Relaxed structures: I-42m Zr3GeO8(001) on P63mc GaN(10-10)

2 cells of Zr3GeO8(001) on 3 of GaN(10-10), with [010] along [0001]; the film is strained by +3.5% and −4.7% in the plane and +1.2% along its normal. The learned potential PET-MAD placed the film on the substrate, for up to three pairs of terminations. DFT then relaxed up to 6 Å on each side of the interface, with the rest of the substrate held and the rest of the film rigid, and the same atoms of each slab alone.

The interface (42 Ga, 8 Ge, 42 N, 64 O and 24 Zr atoms), relaxed in r2SCAN+rVV10:
180
Lattice="0 5.1828 0 -9.5471 0 0 0 0 53.76" pbc="T T F"
N -6.364 3.224 7.135
N -3.182 3.224 7.135
N 0.001 3.224 7.135
Ga -6.366 5.015 7.399
Ga -3.183 5.015 7.399
Ga -0.001 5.015 7.399
Ga -7.954 2.605 7.94
Ga -4.772 2.605 7.94
Ga -1.59 2.605 7.94
N -7.957 0.658 8.014
N -4.774 0.658 8.014
N -1.592 0.658 8.014
N -7.955 3.223 9.86
N -4.773 3.223 9.86
N -1.59 3.223 9.86
Ga -7.957 5.163 9.914
Ga -4.774 5.163 9.914
Ga -1.592 5.163 9.914
N -6.367 0.646 10.778
N -3.184 0.646 10.778
N -0.002 0.646 10.778
Ga -9.546 2.606 10.768
Ga -6.364 2.606 10.768
Ga -3.181 2.606 10.768
Ga -6.365 0 12.616
Ga -3.182 0 12.616
Ga 0 0 12.616
N -6.365 3.23 12.616
N -3.182 3.23 12.616
N 0 3.23 12.616
N -7.956 0.639 13.535
N -4.774 0.639 13.535
N -1.591 0.639 13.535
Ga -7.956 2.591 13.535
Ga -4.774 2.591 13.535
Ga -1.591 2.591 13.535
Ga -7.956 0 15.372
Ga -4.774 0 15.372
Ga -1.591 0 15.372
N -7.956 3.23 15.372
N -4.774 3.23 15.372
N -1.591 3.23 15.372
N -6.365 0.639 16.291
N -3.182 0.639 16.291
N 0 0.639 16.291
Ga -6.365 2.591 16.291
Ga -3.182 2.591 16.291
Ga 0 2.591 16.291
Ga -6.365 0 18.128
Ga -3.182 0 18.128
Ga 0 0 18.128
N -6.365 3.23 18.128
N -3.182 3.23 18.128
N 0 3.23 18.128
N -7.956 0.639 19.047
N -4.774 0.639 19.047
N -1.591 0.639 19.047
Ga -7.956 2.591 19.047
Ga -4.774 2.591 19.047
Ga -1.591 2.591 19.047
Ga -7.959 0.009 20.921
Ga -4.806 0.016 20.874
N -7.961 3.233 20.893
N -1.567 3.226 20.874
N -4.793 3.252 20.862
Ga -1.567 5.177 20.878
N -3.194 0.659 21.714
Ga -3.188 2.598 21.711
Ga -9.541 2.553 21.81
Ga -6.365 2.617 21.796
N -0.006 0.603 21.853
N -6.359 0.664 21.86
Ga -3.182 0.024 23.519
N -3.162 3.272 23.511
N -6.355 3.31 23.634
N -0.007 3.149 23.682
Ga -6.327 0.085 23.757
Ga -0.046 5.097 23.756
Ga -1.662 2.419 24.393
Ga -4.718 2.729 24.44
N -1.685 0.523 24.538
Ga -7.908 2.536 24.492
N -7.986 0.602 24.612
N -4.673 0.816 24.62
O -4.557 3.809 26.098
O -2.358 2.354 26.222
O -7.304 2.413 26.319
O -9.384 4.162 26.297
Zr -3.454 0.527 26.509
Zr -8.241 0.5 26.851
Zr -5.809 3.086 27.469
Zr -1.075 3.223 27.494
O -4.727 1.357 27.862
O -0.033 1.485 28.021
O -6.837 4.825 28.007
O -2.189 4.888 27.966
O -7.043 2.12 29.008
O -2.267 2.212 29.028
O -4.637 4.062 28.998
O -9.359 4.164 29.015
Zr -5.821 0.511 29.797
Zr -1.089 0.582 29.784
Ge -8.216 3.126 29.873
Ge -3.448 3.146 29.911
O -4.494 1.994 30.74
O -7.161 4.235 30.746
O -9.274 2.033 30.753
O -2.416 4.287 30.763
O -6.785 1.528 31.535
O -2.03 1.56 31.532
O -4.872 4.713 31.523
O -0.115 4.744 31.537
Zr -5.838 3.138 32.379
Zr -1.065 3.138 32.379
Zr -8.226 0.546 32.573
Zr -3.452 0.546 32.573
O -9.192 2.15 33.432
O -4.419 2.15 33.432
O -7.259 4.125 33.433
O -2.486 4.125 33.433
O -6.905 1.601 34.191
O -2.132 1.601 34.191
O -4.773 4.672 34.189
O 0.001 4.672 34.189
Ge -5.839 0.545 35.123
Ge -1.065 0.545 35.123
Zr -8.225 3.137 35.12
Zr -3.452 3.137 35.12
O -9.545 1.605 36.053
O -4.771 1.605 36.053
O -6.905 4.666 36.053
O -2.131 4.666 36.053
O -7.263 2.154 36.809
O -2.49 2.154 36.809
O -9.186 4.119 36.813
O -4.412 4.119 36.813
Zr -8.225 0.547 37.668
Zr -3.452 0.547 37.668
Zr -5.839 3.137 37.863
Zr -1.066 3.137 37.863
O -4.872 1.533 38.722
O -0.099 1.533 38.722
O -6.806 4.741 38.722
O -2.032 4.741 38.722
O -7.16 2.08 39.479
O -2.386 2.08 39.479
O -9.292 4.193 39.481
O -4.519 4.193 39.481
Zr -5.838 0.545 40.41
Zr -1.065 0.545 40.41
Ge -8.226 3.137 40.413
Ge -3.452 3.137 40.413
O -9.292 2.075 41.343
O -4.518 2.075 41.343
O -7.158 4.197 41.343
O -2.384 4.197 41.343
O -6.812 1.508 42.142
O -2.038 1.508 42.142
O -4.864 4.766 42.14
O -0.091 4.766 42.14
Zr -5.838 3.138 42.915
Zr -1.065 3.138 42.915
Zr -8.225 0.543 43.241
Zr -3.451 0.543 43.241
O -9.201 2.186 43.979
O -4.428 2.186 43.979
O -7.255 4.081 43.979
O -2.481 4.081 43.979
O -6.975 1.545 44.968
O -2.202 1.545 44.968
O -9.482 4.718 44.966
O -4.709 4.718 44.966
Zr -8.228 3.133 45.661
Zr -3.455 3.133 45.661
Ge -5.84 0.541 45.932
Ge -1.066 0.541 45.932
O -9.539 1.793 46.622
O -4.765 1.793 46.622
O -6.917 4.473 46.618
O -2.143 4.473 46.618

The strained slab of I-42m Zr3GeO8(001) alone (8 Ge, 64 O and 24 Zr atoms), relaxed in r2SCAN+rVV10:
96
Lattice="0 5.1828 0 -9.5471 0 0 0 0 33.6" pbc="T T F"
O -7.124 1.969 6.613
O -2.35 1.969 6.613
O -9.361 4.333 6.612
O -4.587 4.333 6.612
Zr -8.242 0.559 7.494
Zr -3.468 0.559 7.494
Zr -5.855 3.151 7.638
Zr -1.081 3.151 7.638
O -4.871 1.57 8.471
O -0.097 1.57 8.471
O -6.839 4.731 8.471
O -2.066 4.731 8.471
O -7.161 2.087 9.313
O -2.388 2.087 9.313
O -9.322 4.215 9.312
O -4.548 4.215 9.312
Zr -5.855 0.559 10.204
Zr -1.082 0.559 10.204
Ge -8.242 3.15 10.215
Ge -3.468 3.15 10.215
O -9.315 2.083 11.128
O -4.541 2.083 11.128
O -7.17 4.218 11.128
O -2.396 4.218 11.128
O -6.821 1.546 11.905
O -2.047 1.546 11.905
O -4.889 4.755 11.904
O -0.116 4.755 11.904
Zr -5.855 3.151 12.755
Zr -1.081 3.151 12.755
Zr -8.242 0.559 12.95
Zr -3.469 0.559 12.95
O -9.209 2.163 13.809
O -4.435 2.163 13.809
O -7.276 4.138 13.809
O -2.502 4.138 13.809
O -6.922 1.615 14.567
O -2.148 1.615 14.567
O -4.79 4.685 14.566
O -0.016 4.685 14.566
Ge -5.856 0.558 15.499
Ge -1.082 0.558 15.499
Zr -8.242 3.15 15.496
Zr -3.468 3.15 15.496
O -4.788 1.619 16.429
O -0.014 1.619 16.429
O -6.922 4.679 16.429
O -2.148 4.679 16.429
O -7.28 2.167 17.186
O -2.506 2.167 17.186
O -9.202 4.132 17.189
O -4.429 4.132 17.189
Zr -8.242 0.56 18.045
Zr -3.468 0.56 18.045
Zr -5.856 3.15 18.239
Zr -1.082 3.15 18.239
O -4.889 1.546 19.099
O -0.116 1.546 19.099
O -6.822 4.754 19.099
O -2.049 4.754 19.099
O -7.176 2.093 19.856
O -2.403 2.093 19.856
O -9.309 4.206 19.857
O -4.535 4.206 19.857
Zr -5.855 0.558 20.786
Zr -1.081 0.558 20.786
Ge -8.242 3.15 20.789
Ge -3.469 3.15 20.789
O -9.308 2.088 21.719
O -4.535 2.088 21.719
O -7.175 4.21 21.719
O -2.401 4.21 21.719
O -6.829 1.521 22.519
O -2.055 1.521 22.519
O -4.881 4.779 22.517
O -0.107 4.779 22.517
Zr -5.855 3.151 23.291
Zr -1.081 3.151 23.291
Zr -8.241 0.556 23.618
Zr -3.468 0.556 23.618
O -9.218 2.199 24.356
O -4.444 2.199 24.356
O -7.271 4.094 24.355
O -2.498 4.094 24.355
O -6.992 1.558 25.345
O -2.219 1.558 25.345
O -9.499 4.731 25.342
O -4.725 4.731 25.342
Zr -8.245 3.146 26.038
Zr -3.471 3.146 26.038
Ge -5.856 0.554 26.309
Ge -1.083 0.554 26.309
O -4.782 1.806 26.998
O -0.008 1.806 26.998
O -6.933 4.486 26.995
O -2.16 4.486 26.995

The interface (42 Ga, 8 Ge, 42 N, 64 O and 24 Zr atoms), relaxed in r2SCAN+rVV10:
180
Lattice="0 5.1828 0 -9.5471 0 0 0 0 53.76" pbc="T T F"
N -6.364 3.224 7.239
N -3.182 3.224 7.239
N 0.001 3.224 7.239
Ga -6.366 5.015 7.503
Ga -3.183 5.015 7.503
Ga -0.001 5.015 7.503
Ga -7.954 2.605 8.044
Ga -4.772 2.605 8.044
Ga -1.59 2.605 8.044
N -7.957 0.658 8.118
N -4.774 0.658 8.118
N -1.592 0.658 8.118
N -7.955 3.223 9.964
N -4.773 3.223 9.964
N -1.59 3.223 9.964
Ga -7.957 5.163 10.018
Ga -4.774 5.163 10.018
Ga -1.592 5.163 10.018
N -6.367 0.646 10.882
N -3.184 0.646 10.882
N -0.002 0.646 10.882
Ga -9.546 2.606 10.872
Ga -6.364 2.606 10.872
Ga -3.181 2.606 10.872
Ga -6.365 0 12.72
Ga -3.182 0 12.72
Ga 0 0 12.72
N -6.365 3.23 12.72
N -3.182 3.23 12.72
N 0 3.23 12.72
N -7.956 0.639 13.639
N -4.774 0.639 13.639
N -1.591 0.639 13.639
Ga -7.956 2.591 13.639
Ga -4.774 2.591 13.639
Ga -1.591 2.591 13.639
Ga -7.956 0 15.476
Ga -4.774 0 15.476
Ga -1.591 0 15.476
N -7.956 3.23 15.476
N -4.774 3.23 15.476
N -1.591 3.23 15.476
N -6.365 0.639 16.395
N -3.182 0.639 16.395
N 0 0.639 16.395
Ga -6.365 2.591 16.395
Ga -3.182 2.591 16.395
Ga 0 2.591 16.395
Ga -6.365 0 18.232
Ga -3.182 0 18.232
Ga 0 0 18.232
N -6.365 3.23 18.232
N -3.182 3.23 18.232
N 0 3.23 18.232
N -7.956 0.639 19.151
N -4.774 0.639 19.151
N -1.591 0.639 19.151
Ga -7.956 2.591 19.151
Ga -4.774 2.591 19.151
Ga -1.591 2.591 19.151
Ga -4.744 0.021 20.989
Ga -1.597 0.005 21.025
N -7.972 3.228 20.975
N -1.589 3.23 20.988
N -4.751 3.257 20.956
Ga -7.969 5.182 20.995
N -6.34 0.664 21.849
Ga -6.348 2.604 21.81
N -0.006 0.598 21.944
Ga -0.005 2.545 21.887
Ga -3.186 2.619 21.885
N -3.192 0.666 21.996
N -6.364 3.29 23.605
Ga -6.358 0.038 23.687
N -9.543 3.136 23.75
N -3.192 3.309 23.713
Ga -3.222 0.082 23.912
Ga -9.512 5.079 23.851
Ga -7.875 2.403 24.426
Ga -1.635 2.504 24.52
Ga -4.826 2.723 24.53
N -7.897 0.536 24.593
N -1.543 0.579 24.767
N -4.892 0.845 24.852
O -4.786 3.851 26.15
O -7.212 2.432 26.244
O -2.262 2.382 26.333
O -0.034 4.253 26.317
Zr -5.905 0.589 26.899
Zr -1.186 0.6 27.052
Ge -3.549 3.195 27.201
Ge -8.404 3.321 27.184
O -4.525 1.897 27.92
O -9.357 2.045 27.975
O -7.317 4.466 27.974
O -2.586 4.473 27.954
O -6.862 1.666 28.72
O -4.969 4.696 28.651
O -2.144 1.69 28.796
O -0.224 4.778 28.818
Zr -5.966 3.215 29.62
Zr -8.3 0.642 29.73
Zr -3.589 0.622 29.726
Zr -1.161 3.209 29.686
O -4.509 2.251 30.611
O -7.367 4.216 30.635
O -2.606 4.229 30.637
O -9.27 2.224 30.652
O -6.997 1.698 31.394
O -2.228 1.713 31.415
O -0.102 4.745 31.426
O -4.881 4.777 31.38
Ge -5.939 0.641 32.331
Ge -1.165 0.641 32.331
Zr -8.325 3.232 32.328
Zr -3.551 3.232 32.328
O -4.871 1.701 33.261
O -0.097 1.701 33.261
O -7.005 4.762 33.261
O -2.231 4.762 33.261
O -7.363 2.25 34.017
O -2.59 2.25 34.017
O -9.285 4.215 34.021
O -4.512 4.215 34.021
Zr -8.325 0.643 34.876
Zr -3.551 0.643 34.876
Zr -5.939 3.233 35.071
Zr -1.165 3.233 35.071
O -4.972 1.629 35.93
O -0.199 1.629 35.93
O -6.905 4.837 35.93
O -2.132 4.837 35.93
O -7.26 2.176 36.687
O -2.486 2.176 36.687
O -9.392 4.289 36.688
O -4.618 4.289 36.688
Zr -5.938 0.641 37.618
Zr -1.165 0.641 37.618
Ge -8.325 3.233 37.62
Ge -3.552 3.233 37.62
O -9.392 2.171 38.55
O -4.618 2.171 38.55
O -7.258 4.293 38.55
O -2.484 4.293 38.55
O -6.899 1.623 39.31
O -2.125 1.623 39.31
O -4.976 4.841 39.307
O -0.203 4.841 39.307
Zr -5.938 3.234 40.166
Zr -1.165 3.234 40.166
Zr -8.326 0.641 40.361
Zr -3.552 0.641 40.361
O -9.292 2.246 41.22
O -4.519 2.246 41.22
O -7.359 4.221 41.22
O -2.585 4.221 41.22
O -7.014 1.71 41.992
O -2.241 1.71 41.992
O -4.864 4.756 41.99
O -0.091 4.756 41.99
Ge -5.94 0.641 42.902
Ge -1.166 0.641 42.902
Zr -8.327 3.233 42.917
Zr -3.553 3.233 42.917
O -4.856 1.701 43.806
O -0.082 1.701 43.806
O -7.023 4.767 43.808
O -2.249 4.767 43.808
O -7.341 2.227 44.647
O -2.567 2.227 44.647
O -9.312 4.248 44.647
O -4.538 4.248 44.647
Zr -8.329 0.647 45.478
Zr -3.555 0.647 45.478
Zr -5.941 3.24 45.625
Zr -1.168 3.24 45.625
O -4.813 1.84 46.515
O -0.039 1.84 46.515
O -7.067 4.643 46.515
O -2.294 4.643 46.515

The strained slab of I-42m Zr3GeO8(001) alone (8 Ge, 64 O and 24 Zr atoms), relaxed in r2SCAN+rVV10:
96
Lattice="0 5.1828 0 -9.5471 0 0 0 0 33.6" pbc="T T F"
O -7.183 1.65 6.614
O -2.409 1.65 6.614
O -9.342 4.149 6.614
O -4.569 4.15 6.614
Ge -8.262 2.905 7.29
Ge -3.489 2.905 7.29
Zr -5.863 0.33 7.569
Zr -1.089 0.329 7.569
O -7.112 3.919 8.217
O -2.338 3.918 8.217
O -9.351 1.899 8.309
O -4.577 1.899 8.31
O -6.832 1.307 9.266
O -2.059 1.307 9.265
O -4.906 4.605 9.261
O -0.132 4.604 9.26
Zr -6.012 3.037 9.984
Zr -1.238 3.037 9.984
Zr -8.387 0.56 10.303
Zr -3.614 0.56 10.303
O -9.284 2.234 11.075
O -4.51 2.234 11.075
O -7.308 4.151 11.072
O -2.534 4.151 11.072
O -7.005 1.674 11.873
O -2.231 1.673 11.873
O -4.793 4.794 11.939
O -0.019 4.794 11.939
Ge -5.919 0.646 12.806
Ge -1.145 0.646 12.806
Zr -8.305 3.237 12.803
Zr -3.531 3.237 12.803
O -4.851 1.706 13.736
O -0.077 1.706 13.736
O -6.984 4.767 13.736
O -2.211 4.767 13.736
O -7.343 2.254 14.492
O -2.569 2.254 14.492
O -9.265 4.219 14.496
O -4.492 4.219 14.496
Zr -8.305 0.647 15.351
Zr -3.531 0.647 15.351
Zr -5.919 3.237 15.546
Zr -1.145 3.237 15.546
O -4.952 1.634 16.405
O -0.178 1.634 16.405
O -6.885 4.841 16.405
O -2.112 4.841 16.405
O -7.239 2.181 17.162
O -2.466 2.181 17.162
O -9.371 4.293 17.164
O -4.598 4.293 17.164
Zr -5.918 0.645 18.093
Zr -1.144 0.645 18.093
Ge -8.305 3.237 18.096
Ge -3.532 3.237 18.096
O -9.371 2.175 19.026
O -4.598 2.175 19.026
O -7.237 4.297 19.026
O -2.464 4.297 19.026
O -6.878 1.628 19.786
O -2.105 1.628 19.786
O -4.956 4.846 19.782
O -0.183 4.846 19.782
Zr -5.918 3.239 20.641
Zr -1.144 3.239 20.641
Zr -8.305 0.646 20.836
Zr -3.532 0.646 20.836
O -9.272 2.25 21.695
O -4.498 2.25 21.695
O -7.339 4.225 21.695
O -2.565 4.225 21.695
O -6.994 1.714 22.468
O -2.221 1.714 22.468
O -4.844 4.761 22.466
O -0.07 4.761 22.466
Ge -5.92 0.645 23.378
Ge -1.146 0.645 23.378
Zr -8.306 3.237 23.393
Zr -3.533 3.237 23.393
O -4.836 1.705 24.282
O -0.062 1.705 24.282
O -7.003 4.772 24.284
O -2.229 4.772 24.284
O -7.321 2.231 25.122
O -2.547 2.231 25.122
O -9.291 4.252 25.122
O -4.518 4.252 25.122
Zr -8.309 0.652 25.953
Zr -3.535 0.652 25.953
Zr -5.921 3.244 26.101
Zr -1.148 3.244 26.101
O -4.793 1.844 26.991
O -0.019 1.844 26.991
O -7.047 4.647 26.991
O -2.274 4.647 26.991
